Relaxed surfaces of LaFeSi (P4/nmm)

Miller indices refer to the conventional cell with roughly a = 4.1 Å, c = 7.1 Å. A slab's termination, or an adsorbate's site, needn't be the most stable one. Unless it was free, the lattice is the bulk crystal's, which may come from another functional.

A (001) slab (8 Fe, 8 La and 8 Si atoms), relaxed in RPBE:
24
Lattice="5.8227 0 0 0 5.8227 0 0 0 27.482" pbc="T T F"
La 0 1.456 7.86
La 2.911 4.367 7.86
Si 2.911 1.456 8.936
Si 0 4.367 8.936
Fe 1.456 0 10.048
Fe 4.367 0 10.048
Fe 1.456 2.911 10.048
Fe 4.367 2.911 10.048
Si 0 1.456 11.174
Si 2.911 4.367 11.174
La 2.911 1.456 12.302
La 0 4.367 12.302
La 0 1.456 15.18
La 2.911 4.367 15.18
Si 2.911 1.456 16.308
Si 0 4.367 16.308
Fe 1.456 0 17.434
Fe 4.367 0 17.434
Fe 1.456 2.911 17.434
Fe 4.367 2.911 17.434
Si 0 1.456 18.546
Si 2.911 4.367 18.546
La 2.911 1.456 19.622
La 0 4.367 19.622

A (001) slab with H added as an adsorbate (16 Fe, 1 H, 16 La and 16 Si atoms), relaxed in RPBE with the first 24 atoms held:
49
Lattice="5.8227 5.8227 0 -5.8227 5.8227 0 0 0 27.482" pbc="T T F"
La 0 1.456 6.61
La -2.911 4.367 6.61
La 2.911 4.367 6.61
La 0 7.278 6.61
Si 0 4.367 7.686
Si -2.911 7.278 7.686
Si 2.911 7.278 7.686
Si 0 10.19 7.686
Fe -1.456 2.911 8.798
Fe 1.456 2.911 8.798
Fe -4.367 5.823 8.798
Fe -1.456 5.823 8.798
Fe 1.456 5.823 8.798
Fe 4.367 5.823 8.798
Fe -1.456 8.734 8.798
Fe 1.456 8.734 8.798
Si 0 1.456 9.924
Si -2.911 4.367 9.924
Si 2.911 4.367 9.924
Si 0 7.278 9.924
La 0 4.367 11.052
La -2.911 7.278 11.052
La 2.911 7.278 11.052
La 0 10.19 11.052
La 0 1.456 13.882
La -2.911 4.367 13.913
La 2.911 4.367 13.913
La 0 7.278 13.916
Si 0 4.368 15.035
Si -2.91 7.278 15.035
Si 2.91 7.278 15.035
Si 0 10.188 15.035
Fe -1.455 2.911 16.163
Fe 1.455 2.911 16.163
Fe -4.367 5.823 16.163
Fe -1.46 5.818 16.171
Fe 1.46 5.818 16.171
Fe 4.367 5.823 16.163
Fe -1.46 8.738 16.171
Fe 1.46 8.738 16.171
Si 0 1.456 17.174
Si -2.911 4.367 17.292
Si 2.911 4.367 17.292
Si 0 7.278 17.276
La 0 4.377 18.356
La -2.901 7.278 18.356
La 2.901 7.278 18.356
La 0 10.18 18.356
H 0 1.456 18.882

A (001) slab with H added as an adsorbate (16 Fe, 1 H, 16 La and 16 Si atoms), relaxed in RPBE with the first 24 atoms held:
49
Lattice="5.8227 5.8227 0 -5.8227 5.8227 0 0 0 27.482" pbc="T T F"
La 0 1.456 6.61
La -2.911 4.367 6.61
La 2.911 4.367 6.61
La 0 7.278 6.61
Si 0 4.367 7.686
Si -2.911 7.278 7.686
Si 2.911 7.278 7.686
Si 0 10.19 7.686
Fe -1.456 2.911 8.798
Fe 1.456 2.911 8.798
Fe -4.367 5.823 8.798
Fe -1.456 5.823 8.798
Fe 1.456 5.823 8.798
Fe 4.367 5.823 8.798
Fe -1.456 8.734 8.798
Fe 1.456 8.734 8.798
Si 0 1.456 9.924
Si -2.911 4.367 9.924
Si 2.911 4.367 9.924
Si 0 7.278 9.924
La 0 4.367 11.052
La -2.911 7.278 11.052
La 2.911 7.278 11.052
La 0 10.19 11.052
La -0.011 1.466 13.915
La -2.901 4.356 13.915
La 2.916 4.362 13.932
La -0.005 7.283 13.932
Si 0.013 4.381 15.046
Si 2.897 7.265 15.046
Si -2.921 7.269 15.068
Si 0.009 10.199 15.068
Fe -1.456 2.911 16.13
Fe -1.456 8.734 16.148
Fe 1.463 2.916 16.175
Fe -4.367 5.823 16.199
Fe -1.451 5.83 16.176
Fe 1.455 5.823 16.229
Fe 4.362 5.815 16.175
Fe 1.448 8.729 16.176
Si -0.015 1.471 17.238
Si -2.897 4.352 17.24
Si 2.939 4.339 17.304
Si -0.028 7.306 17.304
La 0.012 4.38 18.343
La 2.898 7.265 18.343
La -2.998 7.191 18.507
La 0.087 10.276 18.507
H -4.372 5.827 19.911

A (001) slab with S added as an adsorbate (16 Fe, 16 La, 1 S and 16 Si atoms), relaxed in RPBE with the first 24 atoms held:
49
Lattice="5.8227 5.8227 0 -5.8227 5.8227 0 0 0 27.482" pbc="T T F"
La 0 1.456 6.61
La -2.911 4.367 6.61
La 2.911 4.367 6.61
La 0 7.278 6.61
Si 0 4.367 7.686
Si -2.911 7.278 7.686
Si 2.911 7.278 7.686
Si 0 10.19 7.686
Fe -1.456 2.911 8.798
Fe 1.456 2.911 8.798
Fe -4.367 5.823 8.798
Fe -1.456 5.823 8.798
Fe 1.456 5.823 8.798
Fe 4.367 5.823 8.798
Fe -1.456 8.734 8.798
Fe 1.456 8.734 8.798
Si 0 1.456 9.924
Si -2.911 4.367 9.924
Si 2.911 4.367 9.924
Si 0 7.278 9.924
La 0 4.367 11.052
La -2.911 7.278 11.052
La 2.911 7.278 11.052
La 0 10.19 11.052
La 0 1.456 13.905
La -2.911 4.367 13.875
La 2.911 4.367 13.896
La 0 7.278 13.905
Si 0.002 4.367 15.033
Si -2.911 7.28 15.033
Si 2.911 7.277 15.033
Si -0.002 10.19 15.033
Fe -1.455 2.911 16.148
Fe -4.368 5.823 16.148
Fe -1.455 5.823 16.148
Fe 1.455 8.733 16.148
Fe 1.456 2.911 16.153
Fe 1.456 5.823 16.153
Fe 4.367 5.823 16.153
Fe -1.456 8.734 16.153
Si -2.911 4.367 17.156
Si 0 1.456 17.271
Si 2.911 4.367 17.265
Si 0 7.278 17.271
La -0.041 4.367 18.396
La -2.911 7.237 18.396
La 2.911 7.32 18.396
La 0.041 10.19 18.396
S -2.911 4.367 19.544
